Relaxed structures: R-3 CaSnF6(01-12) on Pnma SrZnO2(001)

2 cells of CaSnF6(01-12) on 3 of SrZnO2(001), with [01-1-1] along [100]; the film is strained by −1.7% and −3.4% in the plane and +0.8% along its normal. The learned potential PET-MAD placed the film on the substrate, for up to three pairs of terminations. DFT then relaxed up to 6 Å on each side of the interface, with the rest of the substrate held and the rest of the film rigid, and the same atoms of each slab alone.

The interface (10 Ca, 60 F, 48 O, 10 Sn, 24 Sr and 24 Zn atoms), relaxed in r2SCAN+rVV10:
176
Lattice="0 5.7911 0 -9.9988 0 0 0 0 56" pbc="T T F"
O -7.498 4.408 7.433
O -4.165 4.408 7.433
O -0.833 4.408 7.433
Zn -9.165 3.937 8.131
Zn -5.832 3.937 8.131
Zn -2.499 3.937 8.131
Sr -7.499 0.884 8.386
Sr -4.166 0.884 8.386
Sr -0.833 0.884 8.386
O -9.166 2.442 9.432
O -5.834 2.442 9.432
O -2.501 2.442 9.432
O -9.167 5.423 9.756
O -5.834 5.423 9.756
O -2.501 5.423 9.756
Sr -7.499 3.903 10.87
Sr -4.166 3.903 10.87
Sr -0.833 3.903 10.87
Zn -9.165 1.105 10.993
Zn -5.832 1.105 10.993
Zn -2.499 1.105 10.993
O -7.498 1.493 11.97
O -4.165 1.493 11.97
O -0.832 1.493 11.97
O -9.165 4.286 12.857
O -5.833 4.286 12.857
O -2.5 4.286 12.857
Sr -9.165 1.783 13.889
Sr -5.833 1.783 13.889
Sr -2.5 1.783 13.889
Zn -7.499 4.606 13.874
Zn -4.166 4.606 13.874
Zn -0.833 4.606 13.874
O -7.499 0.29 15.144
O -4.166 0.29 15.144
O -0.833 0.29 15.144
O -7.499 3.185 15.316
O -4.166 3.185 15.316
O -0.833 3.185 15.316
Zn -7.499 1.711 16.586
Zn -4.166 1.711 16.586
Zn -0.833 1.711 16.586
Sr -9.165 4.679 16.571
Sr -5.833 4.679 16.571
Sr -2.5 4.679 16.571
O -9.165 1.391 17.603
O -5.833 1.391 17.603
O -2.5 1.391 17.603
O -7.499 4.4 18.516
O -4.166 4.4 18.516
O -0.833 4.4 18.516
Sr -7.499 1.112 19.548
Sr -4.166 1.112 19.548
Sr -0.833 1.112 19.548
Zn -9.165 4.08 19.533
Zn -5.833 4.08 19.533
Zn -2.5 4.08 19.533
O -9.165 2.606 20.803
O -5.833 2.606 20.803
O -2.5 2.606 20.803
O -9.165 5.501 20.975
O -5.833 5.501 20.975
O -2.5 5.501 20.975
Zn -9.165 1.185 22.245
Zn -5.833 1.185 22.245
Zn -2.5 1.185 22.245
Sr -7.499 4.008 22.23
Sr -4.166 4.008 22.23
Sr -0.833 4.008 22.23
O -7.499 1.505 23.262
O -4.166 1.505 23.262
O -0.833 1.505 23.262
O -9.131 4.279 24.144
O -5.855 4.285 24.185
O -2.495 4.297 24.172
Zn -4.181 4.672 25.117
Zn -0.779 4.664 25.12
Sr -9.133 1.844 25.231
Sr -5.849 1.858 25.235
Sr -2.492 1.862 25.188
Zn -7.52 4.65 25.216
O -0.783 0.345 26.352
O -4.189 0.368 26.355
O -7.498 0.326 26.497
O -0.789 3.298 26.614
O -7.5 3.258 26.721
O -4.171 3.272 26.657
Sr -2.494 4.841 27.643
Zn -0.848 1.791 27.833
Sr -5.776 4.821 27.763
Zn -4.106 1.777 27.946
Sr -9.185 4.769 27.942
Zn -7.499 1.773 28.055
O -2.438 1.256 28.676
O -9.245 1.418 28.818
O -5.774 1.393 28.871
F -7.215 4.241 29.542
F -1.45 4.161 29.678
F -4.045 5.044 30.276
F -9.286 5.019 30.747
F -3.38 2.515 30.845
Ca -0.183 1.338 30.942
Ca -5.167 1.279 31.056
F -8.225 2.327 31.176
Sn -2.558 4.197 31.359
Sn -7.658 4.158 31.483
F -6.867 0.101 31.83
F -1.927 0.191 31.776
F -5.923 3.318 31.842
F -1.058 3.146 32.06
F -3.499 4.127 33.065
F -8.559 4.095 33.19
F -9.587 0.996 33.32
F -4.559 1.02 33.329
F -6.907 1.611 34.546
F -5.996 4.738 34.503
F -1 4.732 34.533
F -1.932 1.595 34.594
Sn -5.282 0.671 35.141
Sn -0.282 0.671 35.141
Ca -7.781 3.566 35.139
Ca -2.782 3.566 35.139
F -9.556 2.393 35.765
F -4.557 2.393 35.765
F -8.683 5.499 35.762
F -3.683 5.499 35.762
F -6.043 0.353 36.935
F -1.043 0.353 36.935
F -7.023 3.229 37.239
F -2.023 3.229 37.239
F -8.501 1.185 38.41
F -3.502 1.185 38.41
F -9.386 3.865 38.419
F -4.386 3.865 38.419
Ca -5.282 0.013 39.031
Ca -0.282 0.013 39.031
Sn -7.781 2.909 39.033
Sn -2.782 2.909 39.033
F -6.183 1.946 39.654
F -1.184 1.946 39.654
F -7.056 4.63 39.657
F -2.057 4.63 39.657
F -8.542 2.59 40.827
F -3.543 2.59 40.827
F -9.523 5.467 41.13
F -4.523 5.467 41.13
F -6.886 0.311 42.311
F -1.887 0.311 42.311
F -6.001 3.422 42.302
F -1.002 3.422 42.302
Ca -7.781 2.25 42.923
Ca -2.782 2.25 42.923
Sn -5.282 5.146 42.925
Sn -0.282 5.146 42.925
F -9.586 1.088 43.545
F -4.587 1.088 43.545
F -8.675 4.198 43.536
F -3.676 4.198 43.536
F -6.115 4.824 44.684
F -1.116 4.824 44.684
F -7.144 1.933 45.083
F -2.145 1.933 45.083
F -9.5 2.63 46.217
F -4.501 2.63 46.217
F -8.613 5.655 46.179
F -3.613 5.655 46.179
Ca -5.442 4.539 46.76
Ca -0.443 4.539 46.76
Sn -7.934 1.605 46.874
Sn -2.935 1.605 46.874
F -6.293 0.652 47.42
F -1.294 0.652 47.42
F -7.172 3.34 47.492
F -2.173 3.34 47.492
F -8.791 1.252 48.553
F -3.792 1.252 48.553

The strained slab of R-3 CaSnF6(01-12) alone (10 Ca, 60 F and 10 Sn atoms), relaxed in r2SCAN+rVV10:
80
Lattice="0 5.7911 0 -9.9988 0 0 0 0 33.6" pbc="T T F"
F -1.442 5.316 7.651
F -6.156 3.467 7.84
F -3.349 2.846 8.077
F -8.781 5.17 8.201
F -4.032 5.525 8.476
F -8.415 2.431 8.645
Ca -0.117 1.057 8.999
Sn -2.521 4.381 9.008
Ca -5.025 1.664 9.09
Sn -7.461 4.09 9.176
F -1.021 3.131 9.318
F -6.571 0.04 9.443
F -1.822 0.079 10.1
F -6.25 3.048 10.344
F -3.396 3.695 10.648
F -8.526 4.236 10.824
F -4.432 1.001 11.148
F -9.459 1.091 11.143
F -5.921 4.744 12.324
F -0.92 4.724 12.345
F -6.909 1.567 12.407
F -1.862 1.634 12.357
Sn -5.24 0.69 12.919
Sn -0.24 0.69 12.919
Ca -7.739 3.585 12.916
Ca -2.74 3.585 12.916
F -9.514 2.411 13.543
F -4.515 2.411 13.543
F -8.641 5.518 13.54
F -3.641 5.518 13.54
F -6.001 0.371 14.712
F -1.002 0.371 14.712
F -6.981 3.248 15.016
F -1.982 3.248 15.016
F -8.459 1.203 16.187
F -3.46 1.203 16.187
F -9.344 3.883 16.196
F -4.345 3.883 16.196
Ca -5.24 0.031 16.808
Ca -0.24 0.031 16.808
Sn -7.739 2.927 16.811
Sn -2.74 2.927 16.811
F -6.141 1.964 17.432
F -1.142 1.964 17.432
F -7.015 4.649 17.435
F -2.015 4.649 17.435
F -8.501 2.608 18.604
F -3.501 2.608 18.604
F -9.481 5.485 18.908
F -4.481 5.485 18.908
F -6.844 0.329 20.088
F -1.845 0.329 20.088
F -5.96 3.44 20.079
F -0.96 3.44 20.079
Ca -7.739 2.268 20.7
Ca -2.74 2.268 20.7
Sn -5.24 5.165 20.703
Sn -0.24 5.165 20.703
F -9.544 1.107 21.323
F -4.545 1.107 21.323
F -8.633 4.217 21.314
F -3.634 4.217 21.314
F -6.073 4.843 22.461
F -1.074 4.843 22.461
F -7.102 1.952 22.86
F -2.103 1.952 22.86
F -9.458 2.648 23.994
F -4.459 2.648 23.994
F -8.571 5.673 23.957
F -3.572 5.673 23.957
Ca -5.4 4.557 24.538
Ca -0.401 4.557 24.538
Sn -7.893 1.623 24.651
Sn -2.893 1.623 24.651
F -6.251 0.671 25.198
F -1.252 0.671 25.198
F -7.13 3.358 25.27
F -2.131 3.358 25.27
F -8.75 1.27 26.331
F -3.75 1.27 26.331
